Relaxed surfaces of Ru3Rh (C2/m)

Miller indices refer to the conventional cell with roughly a = 4.7 Å, b = 8.1 Å, c = 17.1 Å, beta = 90.0°. A slab's termination, or an adsorbate's site, needn't be the most stable one. Unless it was free, the lattice is the bulk crystal's, which may come from another functional.

A (001) slab with F added as an adsorbate (FRh18Ru54), relaxed in r2SCAN with the first 36 atoms held:
73
Lattice="0.0044 8.1108 0 -7.0241 4.0554 0 0 0 29.3286" pbc="T T F"
Ru -1.946 3.372 6.042
Rh -4.29 4.727 5.977
Rh -6.63 6.079 5.977
Rh -1.946 6.079 5.977
Ru -4.286 7.428 6.042
Rh -6.629 8.782 5.977
Rh -1.945 8.782 5.977
Rh -4.286 10.135 5.977
Ru -6.626 11.483 6.042
Ru -0.384 0.666 8.097
Ru -2.726 2.026 8.093
Ru -5.074 3.374 8.093
Ru -0.39 3.374 8.093
Ru -2.724 4.721 8.097
Ru -5.066 6.082 8.093
Ru -0.382 6.082 8.093
Ru -2.73 7.43 8.093
Ru -5.064 8.777 8.097
Ru -1.943 3.368 10.202
Ru -4.292 4.722 10.189
Ru -6.624 6.08 10.189
Ru -1.94 6.08 10.189
Ru -4.283 7.424 10.202
Ru -6.632 8.778 10.189
Ru -1.948 8.778 10.189
Ru -4.28 10.135 10.189
Ru -6.623 11.479 10.202
Rh -0.389 0.674 12.321
Ru -2.731 2.015 12.324
Ru -5.062 3.373 12.324
Ru -0.378 3.373 12.324
Rh -2.729 4.729 12.321
Ru -5.071 6.07 12.324
Ru -0.387 6.07 12.324
Ru -2.718 7.428 12.324
Rh -5.069 8.785 12.321
Rh -1.946 3.373 14.509
Ru -4.297 4.731 14.506
Ru -6.629 6.086 14.51
Ru -1.945 6.087 14.506
Rh -4.287 7.43 14.509
Ru -6.636 8.786 14.505
Ru -1.952 8.785 14.51
Ru -4.285 10.142 14.505
Rh -6.627 11.486 14.507
Ru -0.396 0.686 16.622
Ru -2.738 2.022 16.634
Ru -5.067 3.385 16.635
Ru -0.38 3.383 16.634
Ru -2.73 4.731 16.619
Ru -5.077 6.075 16.638
Ru -0.394 6.081 16.635
Ru -2.719 7.436 16.638
Ru -5.072 8.791 16.618
Ru -1.949 3.377 18.739
Ru -4.28 4.72 18.723
Ru -1.945 6.067 18.723
Ru -4.296 7.445 18.716
Ru -6.623 8.79 18.734
Ru -4.295 10.133 18.734
Ru -6.634 11.498 18.728
Ru -6.635 6.082 18.766
Ru -1.945 8.788 18.766
Ru -0.399 0.692 20.787
Rh -2.737 2.03 20.849
Rh -5.082 3.355 20.841
Rh -0.388 3.386 20.849
Ru -2.749 4.764 20.789
Rh -5.094 6.059 20.842
Rh -0.361 6.079 20.841
Rh -2.697 7.443 20.842
Ru -5.085 8.813 20.78
F -3.371 5.843 22.478

A (001) slab with F added as an adsorbate (FRh18Ru54), relaxed in r2SCAN with the first 36 atoms held:
73
Lattice="0.0044 8.1108 0 -7.0241 4.0554 0 0 0 29.3286" pbc="T T F"
Ru -1.946 3.372 6.042
Rh -4.29 4.727 5.977
Rh -6.63 6.079 5.977
Rh -1.946 6.079 5.977
Ru -4.286 7.428 6.042
Rh -6.629 8.782 5.977
Rh -1.945 8.782 5.977
Rh -4.286 10.135 5.977
Ru -6.626 11.483 6.042
Ru -0.384 0.666 8.097
Ru -2.726 2.026 8.093
Ru -5.074 3.374 8.093
Ru -0.39 3.374 8.093
Ru -2.724 4.721 8.097
Ru -5.066 6.082 8.093
Ru -0.382 6.082 8.093
Ru -2.73 7.43 8.093
Ru -5.064 8.777 8.097
Ru -1.943 3.368 10.202
Ru -4.292 4.722 10.189
Ru -6.624 6.08 10.189
Ru -1.94 6.08 10.189
Ru -4.283 7.424 10.202
Ru -6.632 8.778 10.189
Ru -1.948 8.778 10.189
Ru -4.28 10.135 10.189
Ru -6.623 11.479 10.202
Rh -0.389 0.674 12.321
Ru -2.731 2.015 12.324
Ru -5.062 3.373 12.324
Ru -0.378 3.373 12.324
Rh -2.729 4.729 12.321
Ru -5.071 6.07 12.324
Ru -0.387 6.07 12.324
Ru -2.718 7.428 12.324
Rh -5.069 8.785 12.321
Rh -1.947 3.374 14.509
Ru -4.296 4.729 14.506
Ru -6.629 6.086 14.51
Ru -1.944 6.086 14.506
Rh -4.287 7.43 14.507
Ru -6.636 8.784 14.504
Ru -1.952 8.785 14.51
Ru -4.284 10.141 14.504
Rh -6.627 11.485 14.512
Ru -0.392 0.679 16.626
Ru -2.734 2.023 16.638
Ru -5.063 3.383 16.638
Ru -0.384 3.379 16.638
Ru -2.732 4.735 16.621
Ru -5.073 6.072 16.638
Ru -0.395 6.077 16.638
Ru -2.718 7.43 16.638
Ru -5.072 8.791 16.61
Ru -1.954 3.386 18.734
Ru -4.28 4.726 18.74
Ru -6.63 6.079 18.748
Ru -1.949 6.07 18.74
Ru -4.295 7.444 18.723
Ru -6.615 8.783 18.732
Ru -1.945 8.782 18.748
Ru -4.293 10.123 18.732
Ru -6.628 11.487 18.741
Ru -0.39 0.676 20.778
Rh -2.726 1.999 20.842
Rh -5.087 3.365 20.843
Rh -0.366 3.36 20.842
Ru -2.73 4.731 20.792
Rh -5.089 6.081 20.841
Rh -0.368 6.088 20.843
Rh -2.718 7.449 20.841
Ru -5.07 8.786 20.788
F -2.74 4.744 22.72
